Relaxed structures: amorphous As48Se40Te12

A learned potential made each cell by melting and quenching, and DFT then relaxed it at 0 K.

A cell of the glass, with its volume free (As48Se40Te12), relaxed in r2SCAN+rVV10:
100
Lattice="14.352 0 0 0 14.352 0 0 0 14.352" pbc="T T T"
Se 0.552 3.414 0.027
Se 6.297 5.769 0.048
As 2.912 0.607 0.391
As 6 8.174 0.392
As 9.345 10.953 0.479
As 11.605 5.545 0.608
Se 4.004 2.699 0.851
As 0.496 8.736 1.022
As 12.931 2.454 1.068
As 9.563 6.936 1.141
As 8.171 4.891 1.328
Se 10.356 0.239 1.404
As 2.492 11.584 1.485
Se 2.665 6.029 1.557
As 13.208 11.921 1.603
As 8.492 13.115 1.653
As 2.052 3.715 1.895
Se 3.731 13.547 2.228
As 12.794 8.009 2.327
Te 7.67 9.34 2.286
As 5.897 11.364 2.351
Se 12.025 4.122 2.558
Se 13.953 0.99 2.685
Te 6.598 1.156 2.803
Se 3.874 10.069 2.822
Te 11.645 10.284 2.998
Se 0.713 11.464 3.093
As 5.733 4.298 3.792
Se 9.024 12.515 3.913
Te 5.534 6.9 4.232
Se 14.024 7.331 4.276
As 0.177 2.487 4.46
As 10.076 7.325 4.511
Se 3.716 1.596 4.586
Se 9.182 5.071 4.574
As 7.559 14.341 4.84
As 3.509 3.99 4.861
As 11.283 0.59 4.953
As 1.63 0.616 5.29
Se 9.247 1.716 5.359
As 3.825 12.019 5.474
Se 5.796 10.614 5.591
As 7.009 5.301 5.674
As 12.208 6.515 5.698
Se 12.518 2.465 5.814
Te 13.526 12.084 6.244
Se 8.856 8.38 6.265
Se 2.284 10.543 6.656
As 11.523 13.539 7.044
Te 12.663 8.628 7.176
As 3.909 4.313 7.337
Te 3.254 6.872 7.286
Se 4.647 13.396 7.369
Te 9.142 12.411 7.508
Se 1.8 1.233 7.601
As 1.514 3.652 7.584
As 6.271 11.65 7.733
As 9.494 6.884 8.063
Se 12.556 4.823 8.545
As 0.281 12.941 8.471
As 13 0.478 8.61
Te 7.158 2.982 8.677
As 2.971 11.205 8.908
As 10.763 8.838 9.006
As 9.268 1.39 9.165
Se 7.378 7.029 9.196
Se 5.148 10.187 9.273
As 2.133 6.908 9.707
Se 1.481 3.638 9.956
As 13.323 3.085 10.111
Te 1.475 9.416 10.114
Te 9.671 12.101 10.269
As 7.354 4.904 10.449
Se 13.559 11.827 10.366
As 11.385 5.61 10.49
As 7.911 14.096 10.542
As 4.372 7.244 10.728
As 12.315 7.885 10.66
Se 10.559 2.395 10.807
Se 4.932 4.91 10.793
As 1.712 0.121 10.872
As 12.359 13.903 10.851
Se 3.396 1.685 11.55
Se 12.967 4.559 12.029
Se 14.082 0.762 12.15
Se 2.791 12.699 12.165
Se 7.238 8.74 12.724
Se 8.095 0.371 12.841
Se 11.178 8.274 12.778
As 4.449 14.296 12.912
As 9.217 6.865 12.993
Se 3.664 7.88 12.992
As 7.549 11.169 13.095
Se 10.83 12.251 13.111
As 10.499 0.288 13.352
As 2.211 6.027 13.539
Se 0.112 7.207 13.544
Te 9.804 3.979 13.705
Se 13.793 10.491 14.122
Se 5.491 11.446 14.275

A cell of the glass, with its volume free (As48Se40Te12), relaxed in r2SCAN+rVV10:
100
Lattice="14.2263 0 0 0 14.2263 0 0 0 14.2263" pbc="T T T"
Se 2.65 6.54 0.015
As 8.892 4.823 0.211
As 0.209 6.583 0.219
As 0.194 9.084 0.182
Te 12.676 13.152 0.327
Se 2.807 3.079 0.422
As 11.856 3.282 0.619
Se 6.079 2.069 0.856
Se 8.592 13.708 0.997
Se 3.945 13.663 1.098
Se 4.146 10.052 1.181
As 8.203 11.386 1.564
As 10.938 9.031 1.679
As 4.006 1.663 2.025
As 1.851 13.051 2.107
Se 13.226 9.592 2.224
Te 11.789 0.625 2.381
As 4.089 6.865 2.429
As 2.251 10.577 2.533
Se 8.352 4.638 2.585
As 8.384 7.011 2.838
Se 10.093 10.89 2.986
Se 4.613 4.817 3.172
Te 0.089 1.466 3.385
Se 10.723 7.315 3.359
Se 2.065 7.388 3.719
As 7.738 1.224 3.755
As 1.732 5.03 4.013
Te 6.924 12.972 4.149
Se 13.463 5.177 4.232
Se 10.854 3.061 4.257
Te 6.196 9.142 4.408
As 2.593 13.517 4.437
As 3.623 11.251 4.519
Se 10.852 13.626 4.84
Se 6.052 2.196 5.172
As 13.12 3.025 5.206
As 7.894 7.362 5.318
Se 13.684 8.543 5.401
As 0.453 12.698 5.397
As 9.616 1.34 5.501
Te 2.302 2.338 5.84
As 7.573 3.722 6.243
As 12.21 10.283 6.237
Se 2.346 4.861 6.342
Te 6.019 5.803 6.274
As 1.878 10.812 6.313
Te 8.529 12.392 6.444
As 11.489 6.745 6.686
As 5.646 10.144 6.826
Se 10.478 8.94 7.125
Se 3.978 8.484 7.322
As 0.482 8.117 7.6
As 0.631 13.535 7.743
Se 9.913 5.291 7.821
As 2.858 12.479 7.946
Se 6.573 13.352 7.897
As 1.391 1.626 8.218
Se 7.478 9.36 8.2
As 11.459 1.78 8.265
Se 13.186 6.433 8.365
As 4.869 3.014 8.472
Te 13.63 10.406 8.511
Se 7.261 3.071 8.568
As 11.961 13.564 8.756
Se 13.621 2.702 8.936
Te 9.748 12.286 9.462
Se 4.443 0.896 9.602
As 6.627 7.573 9.562
As 4.26 8.292 9.709
As 7.875 14.185 9.802
As 2.283 11.024 9.912
As 10.562 5.194 10.168
As 4.547 4.589 10.365
Se 4.629 10.578 10.398
Te 10.358 2.503 10.503
Se 10.357 8.288 10.478
Se 1.383 7.464 10.95
As 13.061 8.127 11.03
Se 2.459 3.641 11.114
Se 12.536 13.425 11.098
As 0.564 0.029 11.321
Se 8.494 5.37 11.372
As 7.142 8.936 11.585
As 3.733 1.68 11.814
Se 6.934 13.206 11.824
Se 1.963 12.36 11.914
As 5.736 3.112 11.985
As 14.006 6.047 12.04
As 9.109 7.566 12.327
Se 12.634 9.572 12.941
As 9.145 13.092 12.922
Se 13.246 2.65 12.98
Te 5.743 7.612 13.362
As 3.374 8.785 13.439
Se 9.287 10.794 13.6
As 0.278 0.713 13.767
Se 11.244 5.547 14.115
Se 9.6 2.532 14.188
As 5.003 4.06 14.177

A cell of the glass, with its volume free (As48Se40Te12), relaxed in r2SCAN+rVV10:
100
Lattice="14.363 0 0 0 14.363 0 0 0 14.363" pbc="T T T"
Se 11.327 9.251 0.022
Se 5.418 12.55 0.067
As 3.36 5.898 0.646
Se 13.917 0.367 0.83
As 13.32 2.71 0.804
Te 9.413 6.069 0.97
Se 3.142 8.285 1.025
As 12.443 11.176 1.003
Te 1.973 11.663 1.013
Se 7.932 9.683 1.296
As 6.522 1.518 1.417
As 11.553 14.266 1.428
Se 11.195 2.251 1.912
Te 6.824 5.654 2.034
As 0.63 6.043 2.114
As 10.128 8.972 2.109
As 0.084 10.27 2.229
Te 8.197 13.973 2.153
Se 4.375 0.957 2.385
Se 12.843 7.02 2.73
Te 0.471 3.492 2.775
Se 11.024 11.144 2.927
As 1.697 13.393 3.022
Se 4.985 10.343 3.079
As 3.803 8.255 3.344
As 6.965 8.956 3.355
Se 14.088 12.115 3.767
Te 4.02 4.542 3.909
As 4.608 2.014 4.531
As 2.889 11.868 4.615
Te 9.186 6.205 4.739
Se 8.534 10.076 4.835
As 1.873 8.964 4.874
As 11.117 0.293 5.034
As 13.068 6.709 5.123
Se 2.402 1.456 5.344
Se 1.13 6.691 5.39
Se 12.184 8.929 5.562
Se 4.832 13.013 5.596
As 7.409 4.502 5.66
Se 13.367 0.383 5.799
Se 8.015 1.223 6.001
As 5.19 5.64 6.004
As 10.186 2.254 6.224
As 8.382 8.179 6.309
Se 3.658 9.133 6.543
Se 13.224 3.753 6.621
Se 1.558 12.516 6.619
Se 10.5 12.883 6.612
As 8.147 13.227 6.602
As 3.312 14.254 6.992
As 4.646 3.676 7.478
Te 10.646 8.557 7.593
As 13.312 1.69 7.855
Se 8.166 4.956 7.891
Se 0.479 9.44 8.117
As 2.539 10.603 8.141
As 12.437 5.222 8.342
As 10.911 1.515 8.487
Te 6.295 10.525 8.54
Se 2.651 4.453 8.638
As 5.969 0.557 8.757
As 6.002 7.918 8.807
Se 7.811 13.392 9.049
As 12.617 11.178 9.189
As 6.26 4.37 9.28
As 10.79 3.72 9.599
Se 8.204 7.857 9.817
As 2.369 1.119 10.144
Se 7.071 2.243 10.103
Se 13.995 4.866 10.162
Te 0.45 12.192 10.167
As 1.106 8.02 10.275
Se 11.105 12.755 10.395
Te 4.35 13.763 10.477
As 3.463 3.357 10.692
Se 12.245 9.237 10.697
As 7.804 10.126 10.659
Se 3.054 9.295 10.928
As 13.661 0.034 11.046
As 4.926 7.79 11.085
As 12.581 3.222 11.259
As 7.987 4.68 11.849
Se 10.839 6.447 11.887
As 14.239 9.163 11.951
Se 1.378 0.53 12.254
Se 6.133 9.5 12.269
As 12.407 12.762 12.429
Se 1.871 3.768 12.46
Se 7.598 0.057 12.653
As 2.053 6.16 12.908
As 8.707 6.84 12.939
Te 9.528 2.899 12.966
Se 5.899 4.063 12.952
As 11.608 4.525 13.144
Se 10.693 14.091 13.505
As 5.475 0.465 13.689
As 5.659 6.156 14.091
Se 14.33 6.323 14.116
As 7.869 12.588 14.249

A cell of the glass, with its volume free (As48Se40Te12), relaxed in r2SCAN+rVV10:
100
Lattice="14.3155 0 0 0 14.3155 0 0 0 14.3155" pbc="T T T"
Se 8.803 9.981 0.263
Te 8.782 13.763 0.655
Se 4.767 0.262 0.763
Se 13.152 2.778 1.126
As 11.08 4.053 1.122
As 11.371 13.667 1.138
Te 1.319 8.769 1.274
As 4.835 2.562 1.414
Se 7.248 2.93 1.37
As 8.205 8.004 1.428
As 0.484 13.959 1.666
Te 14.033 6.566 1.793
Te 11.781 8.777 2.23
Se 6.232 11.261 2.313
Se 2.13 12.258 2.253
Se 1.733 4.922 2.386
As 13.921 10.382 2.507
Se 1.815 1.419 2.585
Se 5.438 5.932 2.899
As 4.742 8.256 2.979
As 7.854 12.958 2.964
As 0.182 3.252 3.147
As 7.014 9.212 3.317
As 9.614 11.244 3.356
Se 11.431 12.842 3.412
As 7.277 3.311 3.737
As 4.925 13.916 3.688
Se 9.204 1.996 4.191
Te 4.88 2.127 4.359
As 2.603 13.257 4.415
Se 0.482 9.728 4.73
Se 12.689 4.763 4.751
As 11.759 8.209 4.826
Te 10.399 5.973 4.888
As 13.963 7.054 4.944
As 4.722 5.66 5.233
Se 4.024 7.97 5.28
Se 3.701 11.228 5.28
Se 12.441 1.456 5.443
Se 9.394 11.319 5.774
As 5.534 12.722 5.846
As 7.069 5.975 6.083
As 8.866 8.988 6.073
As 13.225 10.698 6.345
As 9.566 2.963 6.417
Se 1.147 2.777 6.783
Se 14.297 12.803 6.854
Se 7.337 3.736 6.984
As 12.145 13.935 7.047
As 13.094 2.929 7.24
Se 4.224 14.122 7.332
As 6.739 9.297 7.415
Se 9.043 0.831 7.518
As 13.851 7.125 7.484
Se 1.888 6.493 7.578
Se 14.24 9.43 8.116
As 10.073 8.87 8.249
As 3.015 12.188 8.231
As 6.707 6.999 8.302
Te 4.204 3.738 8.539
Te 7.98 12.447 8.543
As 1.652 4.31 8.599
Se 12.75 1.056 8.86
Se 9.099 6.768 8.867
As 8.121 9.968 9.365
As 4.92 11.128 9.529
As 9.505 1.625 9.799
Se 3.424 9.358 10.142
Se 2.134 13.267 10.228
Se 13.017 5.205 10.449
Se 11.523 12.411 10.35
Se 7.308 1.164 10.85
Se 6.982 4.355 10.843
As 0.122 7.156 10.808
As 4.364 12.965 11.12
As 7.753 13.122 11.062
As 4.587 4.013 11.155
Se 1.305 2.682 11.327
As 10.064 14.044 11.323
Se 11.477 8.951 11.425
As 4.261 6.467 11.548
Se 0.481 10.421 11.756
As 10.014 4.796 12.12
Se 7.834 7.64 12.11
As 10.715 11.061 12.241
Te 12.219 1.88 12.306
As 13.811 4.026 12.379
As 2.715 9.693 12.427
Te 1.876 6.356 12.639
As 13.509 8.548 12.674
As 7.696 5.395 12.926
Se 4.048 11.61 13.044
Se 4.534 1.852 13.123
Te 1.058 14.148 13.422
As 10.075 2.735 13.51
As 2.058 2.204 13.566
Se 4.817 6.336 13.836
Se 11.33 5.914 13.856
As 6.697 8.718 13.938
Te 12.546 11.681 14.09

A cell of the glass, with its volume free (As48Se40Te12), relaxed in r2SCAN+rVV10:
100
Lattice="14.3248 0 0 0 14.3248 0 0 0 14.3248" pbc="T T T"
Se 5.109 9.253 0.177
Se 0.56 3.947 0.286
Se 7.089 12.59 0.289
As 0.538 1.681 0.517
As 10.622 11.407 0.505
As 2.66 0.343 0.888
Te 10.36 7.239 1.467
Te 12.796 10.381 1.517
Se 1.015 13.007 1.482
Se 11.71 0.162 1.654
Te 8.183 1.634 1.856
As 9.832 3.683 1.865
As 4.534 3.277 2.035
Se 14.314 6.823 2.346
As 6.18 9.863 2.291
As 3.569 6.959 2.435
As 13.939 0.434 2.52
Te 7.967 5.348 2.609
Se 9.615 11.574 2.698
Te 4.664 11.898 2.959
Te 3.371 1.25 3.252
As 6.607 3.078 3.383
Se 1.284 9.763 3.448
Se 3.649 4.886 3.637
Se 13.935 3.432 3.687
As 12.759 5.567 3.681
Se 5.349 8.067 3.694
As 10.677 13.543 3.65
As 1.633 7.443 3.968
Te 12.944 12.52 4.571
As 3.183 10.573 4.694
Se 1.958 12.531 5.364
As 13.276 2.367 5.743
Se 10.28 4.047 5.694
Se 8.333 11.297 5.722
Se 7.201 0.089 5.845
Te 13.36 6.409 6.09
Se 8.999 7.569 6.148
Se 1.362 2.35 6.156
Se 6.116 5.554 6.222
As 3.825 13.457 6.589
Se 11.647 9.768 6.778
Se 2.976 7.671 6.92
As 11.736 12.172 6.868
As 7.443 2.176 6.985
Se 4.475 2.328 7.115
As 12.279 4.277 7.061
As 2.568 5.318 7.109
As 4.983 11.324 7.12
As 9.885 2.295 7.294
As 9.273 9.666 7.282
As 8.448 13.048 7.388
As 7.634 6.519 7.877
As 4.796 4.583 7.971
As 6.416 8.675 8.25
As 2.386 2.03 8.341
As 13.561 12.256 8.545
Se 3.444 10.552 8.838
Se 13.304 0.305 8.89
Te 2.614 13.806 8.863
As 4.045 8.232 8.986
Te 6.571 12.228 9.065
Se 7.534 1.712 9.394
As 9.208 3.488 9.396
As 1.478 5.628 9.371
Se 0.011 3.737 9.508
As 11.077 0.136 9.83
Se 11.423 5.999 9.999
Se 9.456 8.406 10.063
Se 11.87 11.315 10.094
As 7.182 9.121 10.592
As 11.131 2.482 10.725
Se 0.781 8.911 10.689
Se 3.258 5.143 11.104
Se 8.717 12.527 11.231
As 12.899 4.597 11.268
Se 6.123 7.096 11.352
As 5.413 0.011 11.501
Se 2.139 1.246 11.73
As 0.131 6.791 11.751
As 11.639 13.002 11.792
As 10.249 7.035 11.903
As 2.719 8.856 12.154
Se 14.101 13.171 12.169
As 14.159 1.197 12.502
Se 8.552 5.191 12.504
Te 3.88 12.508 12.63
As 7.661 14.013 12.73
Se 5.377 2.087 12.842
Se 10.284 2.074 12.906
As 3.219 3.065 12.868
As 2.33 6.487 12.974
As 6.034 11.055 13.105
Se 13.005 7.502 13.508
As 13.751 9.827 13.455
As 6.8 6.854 13.662
As 10.461 4.389 13.812
Se 5.041 5.412 14.113
Te 9.22 9.193 14.228
Se 1.696 9.616 14.256

A cell of the glass, with its volume free (As48Se40Te12), relaxed in r2SCAN+rVV10:
100
Lattice="14.4058 0 0 0 14.4058 0 0 0 14.4058" pbc="T T T"
As 11.004 3.139 0.438
As 10.573 12.706 0.355
Se 9.243 8.903 0.523
As 5.33 14.164 0.486
As 12.508 1.242 0.879
Se 6.967 3.496 0.857
Se 5.307 11.851 1.053
As 7.023 5.914 1.192
Se 12.35 6.545 1.184
Se 4.623 5.96 1.448
As 0.286 7.021 1.401
As 4.67 3.552 1.543
Se 2.348 9.954 1.55
Se 1.025 4.737 1.562
As 11.369 9.47 1.615
Se 1.962 13.55 1.741
As 0.052 10.508 1.901
As 3.419 11.842 2.628
Se 7.059 8.952 2.825
Te 10.423 11.653 2.773
As 13.521 1.952 3.052
As 0.179 12.697 3.129
Se 12.055 3.748 3.779
Se 10.268 7.01 3.921
Se 3.987 1.308 3.981
Se 6.637 13.497 4.011
Se 8.847 1.976 4.107
As 5.082 9.404 4.097
Se 12.288 0.355 4.393
As 8.224 7.972 4.732
Se 13.144 9.384 4.742
Se 2.497 4.14 4.86
As 1.913 1.819 5.089
Te 1.874 8.132 5.096
Se 1.341 12.123 5.133
As 10.966 2.194 5.293
Te 4.442 7.239 5.419
As 8.14 0.202 5.573
Se 9.449 9.849 5.644
As 4.801 14.077 5.55
As 0.548 5.278 5.784
As 11.287 8.264 5.868
Te 6.1 10.884 6.077
As 13.921 10.753 6.631
Se 6.279 1.125 6.832
As 13.767 3.385 6.973
Se 12.141 5.135 7.168
As 1.633 9.517 7.334
Se 2.61 1.34 7.401
As 1.939 5.793 7.818
Te 8.498 3.949 7.889
As 7.396 6.43 7.9
Te 10.547 12.733 7.872
Se 5.535 9.36 8.115
As 0.514 0.402 8.185
Se 12.281 9.459 8.383
As 6.942 12.615 8.542
Se 4.688 3.932 8.66
Te 0.54 7.714 8.907
As 9.033 9.674 8.918
As 0.692 3.896 9.014
Se 11.494 2.054 9.082
Se 8.841 14.141 9.132
As 11.24 4.462 9.285
Te 1.286 12.533 9.294
Se 8.836 7.351 9.617
Se 4.926 13.344 9.608
As 11.969 11.435 9.707
As 5.917 5.677 9.778
As 6.907 10.48 9.855
As 1.02 1.329 10.42
As 7.9 4.272 10.445
As 4.407 2.49 10.534
Se 13.478 4.803 10.517
As 10.245 10.173 11.025
As 12.808 1.852 11.148
Te 6.936 1.979 11.174
Se 2.635 5.52 11.455
As 3.989 8.703 11.529
Se 12.434 13.882 11.494
As 0.431 13.547 11.569
Se 8.914 12.076 11.734
As 5.071 12.262 11.793
Se 3.094 10.861 12.052
As 4.48 4.229 12.324
Te 10.449 2.448 12.414
Se 4.016 14.16 12.813
As 7.026 6.48 13.157
As 2.798 7.203 13.179
Te 9.601 6.949 13.268
Te 5.982 8.878 13.329
Se 0.439 7.629 13.414
As 0.3 4.154 13.739
As 12.326 4.938 13.769
Se 14.396 1.769 13.915
Se 3.479 2.783 13.942
As 11.821 10.744 13.889
As 8.36 11.848 14.112
Se 7.628 14.189 14.158
Se 13.987 11.73 14.297
